Relaxed surfaces of NbMnCo2 (Fm-3m)

Miller indices refer to the conventional cell with roughly a = 5.9 Å. A slab's termination, or an adsorbate's site, needn't be the most stable one. Unless it was free, the lattice is the bulk crystal's, which may come from another functional.

A (110) slab (10 Co, 5 Mn and 5 Nb atoms, net moment 28.8 μB), relaxed in r2SCAN:
20
Lattice="4.2168 0 0 0 5.9635 0 0 0 23.2136" pbc="T T F"
Nb 0 0 7.418
Mn 0 2.982 7.354
Co 2.108 1.478 7.529
Co 2.108 4.485 7.529
Mn 2.108 0 9.496
Co 0 1.473 9.497
Nb 2.108 2.982 9.51
Co 0 4.49 9.497
Nb 0 0 11.607
Co 2.108 1.48 11.607
Mn 0 2.982 11.607
Co 2.108 4.483 11.607
Mn 2.108 0 13.718
Co 0 1.473 13.717
Nb 2.108 2.982 13.704
Co 0 4.49 13.717
Co 2.108 1.478 15.684
Co 2.108 4.485 15.684
Nb 0 0 15.796
Mn 0 2.982 15.86

A (110) slab with O added as an adsorbate (20 Co, 10 Mn, 10 Nb and 1 O atoms, net moment 59 μB), relaxed in r2SCAN with the first 24 atoms held:
41
Lattice="4.2168 5.9635 0 -4.2168 5.9635 0 0 0 23.2136" pbc="T T F"
Mn 0 2.982 6.104
Mn 0 8.945 6.104
Nb 0 0 6.168
Nb 0 5.963 6.168
Co -2.108 4.485 6.279
Co 2.108 4.485 6.279
Co -2.108 7.442 6.279
Co 2.108 7.442 6.279
Co 0 1.473 8.247
Co 0 4.49 8.247
Mn -2.108 5.963 8.246
Mn 2.108 5.963 8.246
Co 0 7.437 8.247
Co 0 10.454 8.247
Nb -2.108 2.982 8.26
Nb 2.108 2.982 8.26
Nb 0 0 10.357
Mn 0 2.982 10.357
Co -2.108 4.483 10.357
Co 2.108 4.483 10.357
Nb 0 5.963 10.357
Co -2.108 7.444 10.357
Co 2.108 7.444 10.357
Mn 0 8.945 10.357
Nb 2.101 2.985 12.446
Co 0.001 10.437 12.435
Co -0.004 1.458 12.463
Nb -2.104 2.984 12.463
Co 0.009 4.481 12.489
Mn -2.113 5.96 12.472
Mn 2.121 5.972 12.481
Co 0.001 7.441 12.455
Co 2.08 4.454 14.446
Co -2.144 4.496 14.468
Nb 0.011 5.985 14.507
Co -2.023 7.437 14.46
Co 2.083 7.493 14.518
Mn 0 2.991 14.632
Nb 4.194 5.937 14.598
Mn -0.009 8.959 14.571
O -0.549 1.466 15.697

A (110) slab with O added as an adsorbate (20 Co, 10 Mn, 10 Nb and 1 O atoms, net moment 58.8 μB), relaxed in r2SCAN with the first 24 atoms held:
41
Lattice="4.2168 5.9635 0 -4.2168 5.9635 0 0 0 23.2136" pbc="T T F"
Mn 0 2.982 6.104
Mn 0 8.945 6.104
Nb 0 0 6.168
Nb 0 5.963 6.168
Co -2.108 4.485 6.279
Co 2.108 4.485 6.279
Co -2.108 7.442 6.279
Co 2.108 7.442 6.279
Co 0 1.473 8.247
Co 0 4.49 8.247
Mn -2.108 5.963 8.246
Mn 2.108 5.963 8.246
Co 0 7.437 8.247
Co 0 10.454 8.247
Nb -2.108 2.982 8.26
Nb 2.108 2.982 8.26
Nb 0 0 10.357
Mn 0 2.982 10.357
Co -2.108 4.483 10.357
Co 2.108 4.483 10.357
Nb 0 5.963 10.357
Co -2.108 7.444 10.357
Co 2.108 7.444 10.357
Mn 0 8.945 10.357
Co 0 10.425 12.422
Co 0 1.46 12.457
Nb -2.099 2.983 12.455
Nb 2.099 2.983 12.455
Co 0 4.489 12.482
Mn -2.123 5.973 12.485
Mn 2.123 5.973 12.485
Co 0 7.44 12.452
Co -2.111 4.478 14.451
Co 2.111 4.478 14.451
Nb 0 5.995 14.506
Co -2.101 7.47 14.507
Co 2.101 7.47 14.507
Mn 0 3.02 14.599
Mn 0 8.942 14.575
Nb 0 11.862 14.59
O 0 1.475 15.709

A (110) slab (20 Co, 10 Mn and 10 Nb atoms, net moment 58.6 μB), relaxed in r2SCAN with the first 24 atoms held:
40
Lattice="4.2168 5.9635 0 -4.2168 5.9635 0 0 0 23.2136" pbc="T T F"
Mn 0 2.982 6.104
Mn 0 8.945 6.104
Nb 0 0 6.168
Nb 0 5.963 6.168
Co -2.108 4.485 6.279
Co 2.108 4.485 6.279
Co -2.108 7.442 6.279
Co 2.108 7.442 6.279
Co 0 1.473 8.247
Co 0 4.49 8.247
Mn -2.108 5.963 8.246
Mn 2.108 5.963 8.246
Co 0 7.437 8.247
Co 0 10.454 8.247
Nb -2.108 2.982 8.26
Nb 2.108 2.982 8.26
Nb 0 0 10.357
Mn 0 2.982 10.357
Co -2.108 4.483 10.357
Co 2.108 4.483 10.357
Nb 0 5.963 10.357
Co -2.108 7.444 10.357
Co 2.108 7.444 10.357
Mn 0 8.945 10.357
Co -0.002 1.474 12.466
Nb -2.108 2.982 12.455
Nb 2.109 2.982 12.454
Co 0.003 4.49 12.466
Mn -2.109 5.963 12.473
Mn 2.109 5.964 12.471
Co -0.002 7.437 12.465
Co 0.003 10.454 12.466
Co -2.13 4.474 14.463
Co 2.089 4.478 14.456
Nb 0.004 5.971 14.527
Co -2.084 7.45 14.46
Co 2.131 7.453 14.46
Nb -0.003 11.921 14.528
Mn 0.003 2.982 14.595
Mn -0.002 8.946 14.6
